Relaxed surfaces of Hf3C4AlLi (R3m)

Miller indices refer to the conventional cell with roughly a = 3.3 Å, c = 31.9 Å. A slab's termination, or an adsorbate's site, needn't be the most stable one. Unless it was free, the lattice is the bulk crystal's, which may come from another functional.

A (0001) slab (1 Al, 4 C, 3 Hf and 1 Li atoms), relaxed in r2SCAN with the first 3 atoms held:
9
Lattice="3.3211 0 0 -1.6605 2.8761 0 0 0 24.4801" pbc="T T F"
C 0 0 11.023
Hf 0 1.917 12.431
C 1.661 0.959 13.7
Al 0 0 7.601
C 0 1.917 8.194
Hf 1.661 0.959 9.847
Hf 0 0 15.132
C 0 1.917 16.247
Li 1.661 0.959 17.217

A (10-17) slab (5 Al, 20 C, 15 Hf and 5 Li atoms), relaxed in r2SCAN with the first 13 atoms held:
45
Lattice="3.3211 0 0 -1.6605 12.8129 0 0 0 26.3684" pbc="T T F"
Li 0 5.941 11.518
Al 0 8.167 12.4
C 1.661 9.345 12.801
Hf 0 11.113 12.84
C 1.661 12.675 13.005
Hf 1.661 1.563 13.084
C 0 3.147 13.236
Hf 1.661 4.846 13.317
C 0 6.418 13.476
Li 1.661 7.447 13.968
Al 1.661 9.674 14.85
C 0 10.851 15.251
Hf 1.661 12.619 15.29
Al 0 5.209 7.661
C 1.661 6.338 7.894
Hf 0 8.144 8.106
C 1.661 9.653 8.159
Hf 0 11.364 8.332
C 0 0.098 8.353
C 0 3.343 8.419
Hf 1.661 1.772 8.493
Li 1.661 4.348 9.038
Al 1.661 6.623 9.951
C 0 7.835 10.329
Hf 1.661 9.627 10.456
C 0 11.18 10.549
Hf 0 0.065 10.68
C 1.661 1.67 10.726
Hf 0 3.345 10.886
C 1.661 4.905 10.997
C 1.661 1.388 15.435
Hf 0 3.073 15.509
C 1.661 4.673 15.667
Hf 0 6.369 15.752
C 1.661 7.952 15.95
Li 0 9.004 16.417
Al 0 11.207 17.4
C 1.661 12.438 17.63
Hf 1.661 1.29 17.655
C 0 2.886 17.826
Hf 1.661 4.551 17.878
C 0 6.13 18.07
Hf 1.661 7.883 18.156
C 0 9.41 18.425
Li 1.661 10.522 19.293

A (1 0 -1 10) slab (5 Al, 20 C, 15 Hf and 5 Li atoms), relaxed in r2SCAN with the first 13 atoms held:
45
Lattice="3.3211 0 0 0 14.5274 0 0 0 24.6462" pbc="T T F"
Al 0 8.342 10.467
C 1.661 9.571 10.663
C 0 6.799 11.822
Hf 1.661 5.223 11.931
C 0 3.535 12.137
Li 1.661 7.897 12.134
Hf 1.661 1.948 12.255
C 0 0.258 12.464
Al 1.661 10.24 12.627
Hf 1.661 13.218 12.564
C 0 11.469 12.824
C 1.661 8.697 13.983
Hf 0 7.121 14.091
Li 1.661 4.018 7.374
C 0 2.703 7.533
Hf 1.661 1.307 7.721
C 0 14.154 7.885
Hf 1.661 12.678 8.109
C 0 10.993 8.223
Hf 1.661 9.521 8.41
Al 1.661 6.615 8.488
C 0 7.735 8.502
C 1.661 4.912 9.503
Hf 0 3.316 9.643
C 1.661 1.626 9.965
Li 0 5.957 9.977
Hf 0 0.067 10.15
C 1.661 12.895 10.331
Hf 0 11.355 10.496
C 1.661 5.442 14.266
Li 0 9.819 14.291
Hf 0 3.847 14.369
C 1.661 2.174 14.61
Hf 0 0.596 14.677
Al 0 12.124 14.994
C 1.661 13.379 15.065
Hf 1.661 8.954 16.178
C 0 10.511 16.235
C 0 7.273 16.393
Hf 1.661 5.701 16.47
C 0 4.064 16.701
Hf 1.661 2.526 16.8
Al 1.661 14.285 16.891
C 0 0.839 17.059
Li 1.661 11.521 17.084
